Relaxed crystal structures

Ca3SnTe4 (P4/mmm), relaxed in r2SCAN:
{"group": "P4/mmm", "cell": {"a": 4.51, "c": 12.814}, "sites": [["Ca", "1a", 0, 0, 0], ["Ca", "2h", 0.5, 0.5, 0.2498], ["Sn", "1b", 0, 0, 0.5], ["Te", "1c", 0.5, 0.5, 0], ["Te", "1d", 0.5, 0.5, 0.5], ["Te", "2g", 0, 0, 0.2499]]}

Ca3SnTe4 (R-3m), relaxed in r2SCAN:
{"group": "R-3m", "cell": {"a": 4.514, "c": 44.459}, "sites": [["Sn", "3a", 0, 0, 0], ["Ca", "3b", 0, 0, 0.5], ["Ca", "6c", 0, 0, 0.2494], ["Te", "6c", 0, 0, 0.1252], ["Te", "6c", 0, 0, 0.3755]]}

Ca3SnF2 (Pnma), relaxed in r2SCAN:
{"group": "Pbnm", "cell": {"a": 8.988, "b": 11.606, "c": 5.26}, "sites": [["Ca", "4c", 0.9976, 0.1114, 0.25], ["Ca", "4c", 0.3115, 0.8979, 0.25], ["Ca", "4c", 0.714, 0.8761, 0.25], ["Sn", "4c", 0.0098, 0.6955, 0.25], ["F", "8d", 0.1529, 0.0019, -0.0003]]}
